Relaxed point defects in Sn4SeS3 (Pm)

Each is one defect in a periodic cell, named by the atoms that it adds and removes. Nearby atoms may have rearranged, and its site needn't be the most stable one. Unless it was free, the lattice is the bulk crystal's, which may come from another functional.

One S vacancy (S17Se6Sn24, charge +2), loosely relaxed in r2SCAN+rVV10:
47
Lattice="-8.9946 3.9959 -0.0091 0 11.9876 0 4.5057 0 -11.2395" pbc="T T T"
Sn -0.237 3.767 -11.218
Sn -4.471 4.002 -11.196
Sn 0.041 11.978 -11.189
Sn -4.419 8.023 -11.124
Sn -4.145 11.998 -11.054
Sn 3.229 1.987 -8.552
Sn -1.291 5.979 -8.574
Sn 3.226 9.948 -8.581
Sn 3.285 5.99 -8.474
Sn -1.17 9.979 -8.472
Sn -1.177 13.998 -8.484
S -3.027 7.986 -8.351
S -2.999 3.924 -8.316
S 1.529 3.993 -8.27
S 1.504 7.923 -8.284
S 1.483 11.926 -8.305
S -2.905 11.956 -8.328
S -5.267 5.917 -5.968
S -5.232 13.898 -5.976
S -0.706 1.935 -5.93
S -0.697 5.914 -5.875
S -5.221 9.939 -5.923
S -0.728 9.905 -5.917
Sn -3.519 7.932 -5.766
Sn -3.523 3.927 -5.745
Sn 1.087 3.914 -5.67
Sn 1.07 7.96 -5.684
Sn 1.038 11.927 -5.68
Sn -3.459 11.95 -5.668
Sn -1.977 6.09 -3.474
Sn -6.799 14.051 -3.02
Sn -6.912 6.034 -2.85
Sn -6.807 10.012 -2.949
Sn -2.388 2.075 -2.84
Sn -2.357 9.994 -2.83
Se -4.893 12.066 -2.752
Se -4.912 4.125 -2.689
Se -0.379 4.072 -2.659
Se -4.901 7.987 -2.747
Se -0.464 12.054 -2.685
Se -0.319 8.096 -2.592
S -6.981 9.92 -0.264
S -7.064 14.123 -0.326
S -2.789 2.048 -0.219
S -7.255 6.036 -0.191
S -2.793 9.978 -0.214
Sn -4.734 8.209 -0.019

One S vacancy (S17Se6Sn24, charge -2), loosely relaxed in r2SCAN+rVV10:
47
Lattice="-8.9946 3.9959 -0.0091 0 11.9876 0 4.5057 0 -11.2395" pbc="T T T"
Sn -4.467 4.047 -11.215
Sn -4.443 8.038 -11.232
Sn -0.082 7.976 -11.201
Sn -4.474 12.041 -11.152
Sn 0.043 12.024 -11.208
Sn 0.036 4.058 -11.133
Sn -5.529 5.949 -8.579
Sn -1.156 14.002 -8.556
Sn -1.079 6.001 -8.486
Sn 3.322 6.056 -8.452
Sn -1.086 10.027 -8.518
S 1.723 3.913 -8.358
S -2.855 8.012 -8.435
S -2.897 12.01 -8.356
S -2.895 3.97 -8.314
Sn 3.253 9.911 -8.327
S 1.61 11.994 -8.296
S 1.48 7.832 -7.912
S -0.704 1.996 -5.982
S -5.017 5.946 -6.026
S -0.84 10.13 -5.967
Sn 0.065 6.672 -5.893
S -5.01 9.865 -5.939
S -5.051 13.999 -5.878
Sn 1.298 3.971 -5.791
Sn -3.155 7.914 -5.832
Sn -3.34 3.979 -5.724
Sn -3.153 11.901 -5.735
Sn 0.986 11.989 -5.707
Sn -6.944 6.079 -2.986
Sn -6.994 10.125 -2.963
Sn -2.452 2.071 -2.869
Sn -6.91 14.059 -2.9
Se -0.467 4.144 -2.751
Sn -2.496 6.089 -2.824
Se -4.997 8.088 -2.761
Sn -2.467 10.042 -2.816
Se -4.947 4.121 -2.722
Se -4.952 12.097 -2.739
Se -0.485 12.077 -2.744
Se -0.483 8.113 -2.638
S -2.687 2.041 -0.258
S -7.24 6.055 -0.304
S -7.238 10.064 -0.288
S -7.211 14.067 -0.271
S -2.753 6.077 -0.215
S -2.76 10.032 -0.218

One S vacancy (S17Se6Sn24, charge +1, atomic moments summing to 0.5 μB), relaxed in r2SCAN+rVV10:
47
Lattice="-8.9946 3.9959 -0.0091 0 11.9876 0 4.5057 0 -11.2395" pbc="T T T"
Sn -4.459 3.985 -11.199
Sn 0.169 4.16 -11.226
Sn 0.052 11.983 -11.209
Sn -4.371 8.027 -11.127
Sn -4.281 11.971 -11.058
Sn 3.231 1.992 -8.558
Sn -1.18 9.96 -8.556
Sn 3.24 9.959 -8.574
Sn -1.208 14.026 -8.591
Sn -1.307 5.982 -8.53
Sn 3.3 5.989 -8.496
S -3.024 3.953 -8.302
S 1.519 4.004 -8.29
S 1.53 7.913 -8.283
S -3.036 7.972 -8.335
S -2.939 11.945 -8.349
S 1.498 11.93 -8.323
S -0.723 1.939 -5.986
S -5.272 5.904 -5.971
S -0.748 9.903 -5.953
S -5.235 13.893 -5.974
S -0.728 5.922 -5.869
S -5.226 9.952 -5.93
Sn -3.531 3.911 -5.705
Sn 1.059 3.901 -5.677
Sn -3.539 7.943 -5.734
Sn 1.045 7.971 -5.658
Sn -3.441 11.949 -5.701
Sn 1.012 11.931 -5.701
Sn -2.09 6.054 -3.367
Sn -6.9 6.025 -2.856
Sn -6.839 10.03 -2.867
Sn -6.858 14.037 -2.902
Sn -2.398 2.066 -2.835
Sn -2.387 10.001 -2.839
Se -4.957 4.088 -2.666
Se -0.384 4.068 -2.662
Se -4.944 8.028 -2.73
Se -4.904 12.084 -2.735
Se -0.471 12.06 -2.703
Se -0.401 8.076 -2.623
S -7.192 14.035 -0.284
S -2.718 2.095 -0.228
S -7.195 6.032 -0.214
S -7.058 10.003 -0.234
S -2.749 9.959 -0.232
Sn -4.387 7.832 -0.055

One S vacancy (S17Se6Sn24, charge -1, atomic moments summing to 0.6 μB), loosely relaxed in r2SCAN+rVV10:
47
Lattice="-8.9946 3.9959 -0.0091 0 11.9876 0 4.5057 0 -11.2395" pbc="T T T"
Sn -4.445 4.03 -11.214
Sn 0.013 4.058 -11.159
Sn -0.046 7.992 -11.204
Sn -4.452 12.031 -11.179
Sn 0.051 12.018 -11.217
Sn 3.383 1.954 -8.572
Sn -1.139 2.05 -8.531
Sn 3.324 6.049 -8.486
Sn -1.16 6.069 -8.526
Sn -1.106 10.025 -8.521
S -2.92 8.017 -8.44
Sn 3.297 9.934 -8.363
S -2.912 3.997 -8.283
S 1.669 3.958 -8.314
S -2.87 12.021 -8.334
S 1.584 11.957 -8.295
S 1.514 7.866 -7.997
S -5.119 5.953 -6.005
Sn 0.16 6.809 -5.958
S -0.825 10.021 -5.956
S -0.626 1.994 -5.95
S -5.014 9.88 -5.942
S -5.056 13.963 -5.886
Sn -3.241 7.916 -5.848
Sn 1.327 3.933 -5.729
Sn -3.389 3.974 -5.699
Sn -3.186 11.901 -5.722
Sn 1.001 11.898 -5.695
Sn -2.423 2.074 -2.859
Sn -6.927 6.068 -2.921
Sn -6.963 10.125 -2.936
Sn -6.91 14.034 -2.908
Se -0.457 4.143 -2.756
Sn -2.501 6.079 -2.813
Se -4.975 8.089 -2.762
Sn -2.449 10.044 -2.826
Se -4.963 4.105 -2.731
Se -0.476 8.089 -2.682
Se -4.937 12.099 -2.737
Se -0.47 12.083 -2.726
S -2.708 2.061 -0.254
S -7.211 6.06 -0.29
S -7.222 10.058 -0.275
S -7.201 14.056 -0.279
S -2.749 6.064 -0.206
S -2.729 10.033 -0.23
Sn -8.955 8.047 -0.011

One Se vacancy (S18Se5Sn24, charge +2), loosely relaxed in r2SCAN+rVV10:
47
Lattice="-8.9946 3.9959 -0.0091 0 11.9876 0 4.5057 0 -11.2395" pbc="T T T"
Sn -4.404 4.016 -11.187
Sn -0.037 4 -11.188
Sn -4.376 11.94 -11.215
Sn 0.184 8.008 -11.12
Sn 0.113 11.966 -11.12
Sn -4.091 8.018 -10.841
Sn 3.242 1.977 -8.537
Sn -1.166 5.943 -8.536
Sn 3.247 5.979 -8.543
Sn -1.168 10.015 -8.543
Sn 3.313 9.976 -8.543
Sn -1.227 13.991 -8.546
S -2.99 3.973 -8.358
S 1.522 7.94 -8.355
S -2.948 7.97 -8.434
S 1.489 3.952 -8.334
S -2.96 11.941 -8.34
S 1.529 11.952 -8.34
S -0.732 1.957 -5.95
S -5.3 5.928 -5.977
S -0.754 5.914 -5.968
S -5.242 9.925 -5.962
S -0.738 9.91 -5.965
S -5.232 13.892 -5.969
Sn 1.05 3.959 -5.753
Sn -3.543 7.935 -5.756
Sn -3.486 3.932 -5.739
Sn 0.99 7.917 -5.714
Sn -3.449 11.932 -5.74
Sn 1.017 11.953 -5.712
Sn -6.909 6.134 -2.857
Sn -6.698 10.049 -2.947
Sn -2.335 10.019 -2.858
Sn -7.012 14.041 -2.885
Sn -2.554 1.99 -2.824
Se -5.084 4.104 -2.759
Sn -2.563 6.036 -2.76
Se -0.457 7.943 -2.751
Se -4.701 8.004 -2.803
Se -4.888 12.152 -2.713
Se -0.461 12.157 -2.743
S -2.733 2.074 -0.282
S -7.011 10.047 -0.341
S -7.223 13.999 -0.28
S -7.071 6.032 -0.244
S -2.701 5.953 -0.193
S -2.602 10.05 -0.241

One Se vacancy (S18Se5Sn24, charge -2), relaxed in r2SCAN+rVV10:
47
Lattice="-8.9946 3.9959 -0.0091 0 11.9876 0 4.5057 0 -11.2395" pbc="T T T"
Sn 0.044 3.969 -11.241
Sn 0.023 7.978 -11.197
Sn -4.413 11.973 -11.219
Sn -4.467 15.937 -11.229
Sn 3.376 2.004 -8.623
Sn -1.193 5.994 -8.562
Sn 3.401 5.962 -8.588
Sn 3.289 9.963 -8.573
Sn -1.184 9.988 -8.492
Sn -1.152 13.95 -8.543
S -2.932 3.935 -8.3
S 1.628 3.973 -8.317
S -2.934 7.95 -8.254
S 1.576 7.925 -8.294
S 1.565 11.958 -8.295
S -2.899 11.975 -8.215
S -0.604 1.969 -5.955
S -5.19 5.928 -5.997
S -0.611 5.901 -5.958
S -5.15 9.909 -5.951
S -5.203 13.942 -5.963
S -0.656 9.911 -5.91
Sn -3.469 3.937 -5.74
Sn 1.186 3.967 -5.736
Sn 1.1 7.918 -5.669
Sn 1.127 11.967 -5.651
Sn -3.395 7.916 -5.612
Sn -3.452 12.009 -5.503
Sn -2.435 2.639 -2.952
Sn -6.908 9.889 -2.877
Sn -6.997 14.053 -2.872
Sn -2.495 5.749 -2.839
Sn -2.34 10.009 -2.831
Se -5.073 12 -2.755
Se -4.955 4.087 -2.733
Sn -7.322 6.392 -2.692
Se -4.966 8.011 -2.685
Se -0.401 8.001 -2.689
Se -0.458 12.089 -2.669
Sn 0.046 3.937 -0.5
S -2.722 2.006 -0.373
S -2.742 6.031 -0.251
S -7.204 10.023 -0.286
S -2.749 9.987 -0.232
S -7.166 13.982 -0.249
S -7.201 5.899 -0.128
Sn -4.487 11.996 -0.08

One Se vacancy (S18Se5Sn24, charge +1, atomic moments summing to 0.5 μB), loosely relaxed in r2SCAN+rVV10:
47
Lattice="-8.9946 3.9959 -0.0091 0 11.9876 0 4.5057 0 -11.2395" pbc="T T T"
Sn -4.414 4.027 -11.215
Sn -0.01 3.965 -11.183
Sn 0.163 8.013 -11.195
Sn -4.4 11.92 -11.229
Sn 0.057 11.97 -11.215
Sn -4.189 7.999 -10.892
Sn -1.197 10.015 -8.554
Sn 3.289 9.976 -8.551
Sn 3.226 1.966 -8.541
Sn -1.182 5.962 -8.538
Sn 3.252 5.991 -8.529
Sn -1.244 13.98 -8.545
S -2.97 7.965 -8.422
S -2.993 3.974 -8.34
S 1.504 3.96 -8.328
S 1.508 7.944 -8.336
S -2.971 11.949 -8.302
S 1.501 11.945 -8.331
S -5.311 5.927 -5.966
S -0.736 5.917 -5.958
S -0.743 9.918 -5.955
S -5.253 13.901 -5.964
S -0.729 1.956 -5.947
S -5.244 9.927 -5.939
Sn -3.527 3.927 -5.739
Sn 1.053 3.955 -5.741
Sn -3.533 7.93 -5.732
Sn 0.981 7.928 -5.692
Sn 1.031 11.946 -5.705
Sn -3.461 11.965 -5.664
Sn -6.72 9.985 -2.998
Sn -2.321 10.05 -2.852
Sn -7.004 13.988 -2.877
Sn -2.183 2.391 -2.827
Sn -6.888 6.1 -2.837
Se -4.689 8.045 -2.806
Se -5.045 4.063 -2.741
Sn -2.406 5.816 -2.747
Se -0.467 7.94 -2.746
Se -4.998 12.064 -2.73
Se -0.374 12.232 -2.748
S -2.757 2.044 -0.324
S -7.115 9.994 -0.348
S -7.24 13.996 -0.273
S -2.708 5.949 -0.196
S -7.078 6.044 -0.225
S -2.613 10.076 -0.245

One Se vacancy (S18Se5Sn24, charge -1, atomic moments summing to 0.6 μB), loosely relaxed in r2SCAN+rVV10:
47
Lattice="-8.9946 3.9959 -0.0091 0 11.9876 0 4.5057 0 -11.2395" pbc="T T T"
Sn -0.031 8.017 -11.171
Sn -4.493 15.942 -11.206
Sn 3.39 2.006 -8.57
Sn 3.37 5.962 -8.607
Sn -1.168 13.987 -8.558
Sn -1.183 5.963 -8.513
Sn -1.17 9.975 -8.525
Sn 3.3 9.973 -8.545
S 1.622 3.969 -8.352
S -2.924 3.949 -8.275
S -2.929 7.941 -8.262
S 1.556 7.952 -8.3
S 1.556 11.947 -8.324
S -2.909 11.963 -8.279
S -0.593 1.969 -5.98
S -5.139 9.927 -5.962
S -5.187 13.889 -5.959
S -5.198 5.932 -5.947
S -0.625 5.883 -5.936
S -0.675 9.931 -5.939
Sn 1.23 3.955 -5.763
Sn -3.404 7.91 -5.669
Sn 1.074 7.927 -5.7
Sn 1.124 11.948 -5.732
Sn -3.383 11.955 -5.659
Sn -3.441 3.883 -5.621
Sn -6.858 10.013 -2.953
Sn -7.091 14.045 -2.876
Se -5.108 4.09 -2.752
Sn -2.533 5.888 -2.797
Sn -2.445 10.016 -2.831
Se -5.046 12.052 -2.768
Sn -1.589 2.875 -2.686
Sn -7.099 6.074 -2.729
Se -4.952 8.033 -2.696
Se -0.529 7.969 -2.735
Se -0.444 12.053 -2.706
S -2.736 2.067 -0.426
S -7.297 9.929 -0.368
S -7.261 13.959 -0.259
S -2.811 6.021 -0.218
S -2.756 10.011 -0.232
Sn -0.129 3.889 -0.144
S -7.272 5.984 -0.146
Sn -4.502 12.001 -0.09
Sn -4.507 3.949 -0.017
Sn -8.983 11.911 -0.013

One Sn vacancy (S18Se6Sn23, charge -2), loosely relaxed in r2SCAN+rVV10:
47
Lattice="-8.9946 3.9959 -0.0091 0 11.9876 0 4.5057 0 -11.2395" pbc="T T T"
Sn -4.425 7.994 -11.182
Sn 0.114 8.024 -11.155
Sn -4.404 12.015 -11.195
Sn 0.118 12.015 -11.149
Sn -4.264 4.015 -10.99
Sn -1.236 5.94 -8.551
Sn 3.261 5.974 -8.568
Sn -1.23 9.982 -8.503
Sn -1.234 14.038 -8.542
Sn 3.347 1.973 -8.429
S 1.52 3.947 -8.359
S -2.945 3.953 -8.411
S 1.515 7.936 -8.353
Sn 3.353 9.967 -8.412
S -2.988 7.965 -8.316
S 1.565 11.937 -8.322
S -2.973 11.955 -8.324
S -0.696 1.935 -5.967
S -0.717 5.899 -6.014
S -5.283 9.901 -5.988
S -5.351 5.994 -5.923
S -0.689 9.917 -5.949
S -5.328 13.814 -5.921
Sn 1.092 3.923 -5.729
Sn -3.58 7.849 -5.698
Sn 1.06 7.907 -5.712
Sn 1.059 11.946 -5.702
Sn -3.581 11.976 -5.703
Sn -2.365 2.03 -2.926
Sn -6.866 6.047 -2.905
Sn -2.391 6.046 -2.94
Sn -6.892 10.046 -2.889
Sn -2.353 10.078 -2.878
Sn -6.865 14.054 -2.937
Se -4.913 4.086 -2.802
Se -0.446 4.092 -2.715
Se -4.931 8.097 -2.721
Se -0.44 8.072 -2.732
Se -4.946 12.069 -2.721
Se -0.408 12.088 -2.683
S -2.687 2.047 -0.297
S -2.691 6.039 -0.299
S -7.139 6.078 -0.288
S -7.202 10.028 -0.268
S -2.651 10.05 -0.258
S -7.137 14.006 -0.295
Sn -4.45 4.006 -0.027

One interstitial S atom (S19Se6Sn24, charge -2), relaxed in r2SCAN+rVV10:
49
Lattice="-8.9946 3.9959 -0.0091 0 11.9876 0 4.5057 0 -11.2395" pbc="T T T"
Sn -4.402 3.983 -11.192
Sn -4.397 7.964 -11.202
Sn 0.03 8.026 -11.188
S -2.741 10.022 -11.156
Sn -4.415 12.038 -11.2
Sn 0.082 12.014 -11.117
Sn 3.206 6.049 -9.01
Sn 3.399 1.95 -8.569
Sn -1.109 2.079 -8.604
Sn -0.974 5.715 -8.583
Sn -1.642 9.993 -8.509
Sn 3.27 10.015 -8.516
S -2.938 3.934 -8.37
S -2.746 7.428 -8.417
S -2.964 12.389 -8.433
S 1.771 4.003 -8.27
S 1.529 7.933 -8.341
S 1.53 12.011 -8.303
S -3.941 9.829 -7.144
S -0.815 1.917 -6.034
S -0.656 5.788 -5.997
S -5.099 5.928 -6.001
S -5.293 13.957 -5.978
Sn -3.122 7.708 -5.861
S -0.893 10.234 -5.897
Sn -3.088 11.976 -5.809
Sn -3.454 3.837 -5.739
Sn 1.263 3.959 -5.672
Sn 1.086 7.923 -5.731
Sn 0.982 12.001 -5.726
S -6.202 10.048 -5.302
Sn -2.373 6.056 -2.984
Sn -6.85 14.039 -2.984
Sn -2.394 2.045 -2.869
Sn -6.904 6.026 -2.926
Sn -2.41 10.039 -2.933
Se -4.919 4.077 -2.784
Sn -6.833 10.091 -2.766
Se -0.38 4.12 -2.712
Se -4.942 8.059 -2.695
Se -0.464 8.063 -2.739
Se -0.463 12.07 -2.706
Se -4.879 12.131 -2.624
S -2.739 6.023 -0.376
S -7.159 14.045 -0.353
S -7.168 5.997 -0.295
S -2.726 10.028 -0.275
S -2.651 2.029 -0.235
Sn -4.444 3.963 -0.006

One interstitial S atom (S19Se6Sn24, charge -1, atomic moments summing to 0.7 μB), loosely relaxed in r2SCAN+rVV10:
49
Lattice="-8.9946 3.9959 -0.0091 0 11.9876 0 4.5057 0 -11.2395" pbc="T T T"
Sn -4.415 3.984 -11.203
Sn -4.401 7.954 -11.217
Sn 0.028 8.032 -11.172
Sn -4.424 12.045 -11.235
Sn 0.103 11.998 -11.082
Sn 3.198 6.024 -9.04
Sn 3.386 1.946 -8.564
Sn -1.117 2.067 -8.6
Sn -0.979 5.783 -8.601
Sn -1.623 10.001 -8.494
Sn 3.33 10.01 -8.543
S -2.9 3.96 -8.352
S -2.785 7.491 -8.42
S -2.975 12.353 -8.424
S 1.736 3.999 -8.29
S 1.6 7.944 -8.307
S 1.547 11.971 -8.315
S -4.096 9.833 -7.059
S -0.822 1.874 -6.023
S -5.132 5.916 -5.992
S -0.625 5.872 -6.003
S -0.853 10.063 -5.958
S -5.206 13.952 -5.98
Sn -3.15 7.717 -5.847
Sn -3.218 12.036 -5.808
Sn -3.414 3.893 -5.731
Sn 1.248 3.978 -5.692
Sn 1.105 7.961 -5.714
Sn 0.951 11.943 -5.747
S -6.11 10.054 -5.271
Sn -2.359 6.06 -2.982
Sn -6.849 14.043 -2.959
Sn -2.392 2.043 -2.855
Sn -6.903 6.022 -2.921
Sn -2.414 10.039 -2.932
Se -4.914 4.088 -2.776
Se -0.423 8.056 -2.756
Sn -6.808 10.078 -2.75
Se -0.406 4.116 -2.722
Se -4.958 8.058 -2.667
Se -0.464 12.062 -2.721
Se -4.907 12.099 -2.602
S -2.744 6.04 -0.373
S -7.176 5.994 -0.3
S -2.705 10.016 -0.282
S -7.171 14.048 -0.334
S -2.656 2.033 -0.235
Sn -4.451 3.973 -0.009
S -7.229 10.031 -0.036

One interstitial Se atom (S18Se7Sn24, charge -2), relaxed in r2SCAN+rVV10:
49
Lattice="-8.9946 3.9959 -0.0091 0 11.9876 0 4.5057 0 -11.2395" pbc="T T T"
Sn -4.407 3.979 -11.207
Sn -4.37 7.959 -11.177
Sn 0.018 8.027 -11.216
Sn -4.393 12.041 -11.181
S -2.724 10.025 -11.124
Sn 0.098 12.01 -11.118
Sn 3.122 6.058 -9.068
Sn 3.431 1.963 -8.577
Sn -1.091 2.096 -8.642
Sn -0.993 5.685 -8.594
Sn -1.612 10.018 -8.494
Sn 3.24 9.99 -8.515
S -2.971 3.907 -8.387
S -2.725 7.429 -8.398
S 1.454 7.915 -8.375
S -2.928 12.406 -8.414
S 1.776 3.995 -8.256
S 1.554 12.023 -8.309
Se -3.992 9.844 -7.067
S -0.731 1.971 -6.081
S -0.7 5.693 -6.008
S -5.058 5.897 -6.004
S -5.363 13.93 -5.982
S -0.887 10.34 -5.877
Sn -3.469 3.782 -5.759
Sn -3.068 7.616 -5.822
Sn -3.004 12.08 -5.762
Sn 1.281 3.955 -5.654
Sn 0.961 7.922 -5.75
Sn 1.039 12.039 -5.733
S -6.306 10.137 -5.263
Sn -2.362 6.04 -2.991
Sn -6.842 14.032 -3.008
Sn -2.397 2.049 -2.855
Sn -6.905 6.029 -2.929
Sn -2.39 10.041 -2.941
Se -4.921 4.063 -2.8
Se -0.362 4.119 -2.693
Se -0.456 8.042 -2.733
Se -4.928 8.06 -2.737
Sn -6.842 10.093 -2.733
Se -0.448 12.081 -2.709
Se -4.87 12.129 -2.619
S -2.762 6.014 -0.39
S -7.156 14.045 -0.373
S -7.153 5.991 -0.285
S -2.715 10.02 -0.286
S -2.647 2.032 -0.221
Sn -4.465 3.948 -0.021

One interstitial Se atom (S18Se7Sn24, charge -1, atomic moments summing to 0.6 μB), relaxed in r2SCAN+rVV10:
49
Lattice="-8.9946 3.9959 -0.0091 0 11.9876 0 4.5057 0 -11.2395" pbc="T T T"
Sn -4.418 3.989 -11.212
Sn -4.389 7.959 -11.207
Sn 0.009 8.035 -11.205
Sn -4.42 12.046 -11.22
Sn 0.099 12.006 -11.1
Sn 3.099 6.032 -9.107
Sn 3.395 1.964 -8.566
Sn -1.111 2.063 -8.631
Sn -0.987 5.791 -8.614
Sn -1.452 10.011 -8.536
Sn 3.325 10 -8.536
S -2.902 3.956 -8.362
S -2.745 7.558 -8.39
S -2.919 12.285 -8.41
S 1.697 3.978 -8.295
S 1.544 7.971 -8.328
S 1.569 11.978 -8.314
Se -4.209 9.804 -6.949
S -0.775 1.904 -6.055
S -0.625 5.841 -6.019
S -5.099 5.898 -5.994
S -0.881 10.147 -5.957
S -5.201 13.933 -5.988
Sn -3.092 7.623 -5.784
Sn -3.086 12.069 -5.773
Sn -3.414 3.856 -5.738
Sn 1.256 3.974 -5.69
Sn 1.082 7.977 -5.717
Sn 0.98 11.962 -5.742
S -6.155 10.099 -5.284
Sn -2.362 6.041 -2.981
Sn -6.854 14.037 -2.968
Sn -6.907 6.024 -2.924
Sn -2.428 10.043 -2.92
Sn -2.4 2.042 -2.849
Se -4.925 4.074 -2.773
Se -0.405 4.105 -2.711
Se -4.954 8.067 -2.705
Se -0.467 8.059 -2.731
Sn -6.849 10.084 -2.728
Se -0.458 12.066 -2.722
Se -4.909 12.101 -2.605
S -2.776 6.021 -0.383
S -7.169 6.001 -0.295
S -2.711 10.019 -0.282
S -7.182 14.043 -0.34
S -2.658 2.035 -0.229
Sn -4.474 3.953 -0.009
S -7.227 10.032 -0.016

One interstitial Sn atom (S18Se6Sn25, charge +4), loosely relaxed in r2SCAN+rVV10:
49
Lattice="-8.9946 3.9959 -0.0091 0 11.9876 0 4.5057 0 -11.2395" pbc="T T T"
Sn -4.426 3.999 -11.16
Sn -4.501 7.994 -11.214
Sn -0.024 8.057 -11.208
Sn -0.032 12.007 -11.185
Sn 0.017 3.981 -11.108
Sn -4.221 11.98 -10.886
Sn 3.046 1.924 -8.691
Sn -1.32 6.011 -8.689
Sn 3.201 5.949 -8.623
Sn -1.261 9.923 -8.561
Sn 3.313 10.066 -8.593
Sn -1.176 13.996 -8.508
S 1.614 8.023 -8.39
S -2.956 3.988 -8.314
S 1.421 3.962 -8.259
S -3.141 7.936 -8.334
S -2.954 11.924 -8.318
S 1.4 11.87 -8.282
S -0.478 6.032 -6.043
Sn -4.044 7.864 -6.001
S -5.133 13.944 -5.965
S -0.789 1.888 -5.887
S -5.399 5.808 -5.945
Sn 1.503 8.049 -5.861
S -0.636 9.772 -5.92
S -5.335 9.937 -5.934
Sn -3.376 3.94 -5.746
Sn -3.392 11.962 -5.696
Sn 1.037 3.829 -5.597
Sn 1.025 11.954 -5.648
Sn -1.624 7.673 -4.593
Sn -2.437 2.016 -2.834
Sn -6.899 6.077 -2.792
Sn -6.943 10.043 -2.83
Sn -6.907 14.058 -2.801
Se -0.544 4.089 -2.729
Se -4.855 4.181 -2.693
Se -4.939 8.05 -2.737
Sn -2.5 10.192 -2.689
Se -4.955 12.043 -2.743
Se -0.478 12.086 -2.674
Sn -2.66 5.781 -2.578
Se -0.171 8.285 -2.543
S -2.768 2.031 -0.199
S -7.221 6.059 -0.202
S -7.155 9.966 -0.2
S -2.759 10.054 -0.167
S -7.102 14.083 -0.193
S -2.723 6.088 -0.121

One interstitial Sn atom (S18Se6Sn25, charge +2), relaxed in r2SCAN+rVV10:
49
Lattice="-8.9946 3.9959 -0.0091 0 11.9876 0 4.5057 0 -11.2395" pbc="T T T"
Sn -4.506 4.021 -11.17
Sn -4.444 7.995 -11.242
Sn 0.017 7.961 -11.161
Sn 0.238 4.085 -11.052
Sn -4.386 12.031 -11.064
Sn 0.089 12.032 -11.119
Sn 3.287 2.01 -8.64
Sn 3.373 5.944 -8.63
Sn -1.276 5.959 -8.586
Sn -1.357 9.93 -8.557
Sn -1.237 14.014 -8.574
Sn 3.311 9.987 -8.515
S -3.12 7.847 -8.369
S 1.472 11.93 -8.405
S -3.009 3.969 -8.282
S 1.588 3.999 -8.341
S 1.589 7.921 -8.334
S -3.007 11.999 -8.336
S -5.411 5.838 -5.989
S -0.673 5.917 -5.99
S -5.151 9.918 -5.994
S -0.689 1.987 -5.948
S -1.603 9.762 -5.938
Sn 1.365 12.368 -5.908
S -5.283 13.96 -5.942
Sn 1.517 7.381 -5.839
Sn -3.533 3.909 -5.683
Sn 1.035 3.948 -5.684
Sn -3.396 7.814 -5.706
Sn -3.383 11.97 -5.702
Sn 0.545 9.835 -4.593
Sn -2.375 2.055 -2.897
Sn -2.39 6.062 -2.902
Se -0.401 4.132 -2.761
Sn -6.936 6.016 -2.84
Sn -6.936 10.053 -2.781
Se -5.006 8.067 -2.71
Sn -2.606 10.019 -2.692
Se -0.513 11.986 -2.719
Se -4.868 12.084 -2.687
Se -4.785 4.214 -2.647
Se -0.503 8.118 -2.598
Sn -6.517 14.163 -2.471
S -2.64 2.048 -0.252
S -7.24 5.997 -0.26
S -2.633 6.12 -0.249
S -7.172 10.043 -0.184
S -2.762 10.008 -0.131
S -7.187 14.094 -0.036

One interstitial Sn atom (S18Se6Sn25, charge +3, atomic moments summing to 0.7 μB), loosely relaxed in r2SCAN+rVV10:
49
Lattice="-8.9946 3.9959 -0.0091 0 11.9876 0 4.5057 0 -11.2395" pbc="T T T"
Sn -4.477 4.027 -11.157
Sn -4.447 8.001 -11.246
Sn -0.002 7.96 -11.185
Sn -4.379 12.016 -11.064
Sn 0.1 12.032 -11.123
Sn 0.244 4.071 -11.045
Sn 3.274 2.007 -8.642
Sn 3.364 5.944 -8.625
Sn -1.282 5.976 -8.583
Sn -1.359 9.937 -8.576
Sn -1.225 14.012 -8.563
Sn 3.325 9.975 -8.534
S -3.148 7.866 -8.355
S 1.577 7.928 -8.358
S 1.465 11.908 -8.43
S -2.998 3.969 -8.285
S 1.579 3.993 -8.341
S -3.005 11.993 -8.336
S -5.466 5.767 -5.961
S -0.632 5.927 -5.972
S -5.241 9.988 -5.966
Sn 1.346 12.325 -5.962
S -5.277 13.946 -5.955
S -0.644 1.963 -5.933
Sn 1.462 7.474 -5.876
S -1.526 9.72 -5.919
Sn -3.538 3.898 -5.691
Sn 1.075 3.944 -5.683
Sn -3.44 7.844 -5.723
Sn -3.393 11.982 -5.701
Sn 0.534 9.899 -4.473
Sn -2.355 2.066 -2.899
Sn -2.388 6.04 -2.886
Se -0.385 4.133 -2.766
Sn -6.956 6.032 -2.832
Sn -6.933 10.054 -2.789
Se -4.821 4.193 -2.66
Se -4.999 8.074 -2.727
Sn -2.607 10.017 -2.667
Se -0.5 11.991 -2.709
Se -4.856 12.084 -2.71
Se -0.533 8.115 -2.61
Sn -6.459 14.131 -2.455
S -2.621 2.048 -0.253
S -2.646 6.109 -0.258
S -7.228 6.013 -0.249
S -7.164 10.05 -0.194
S -2.759 10.006 -0.121
S -7.165 14.077 -0.065
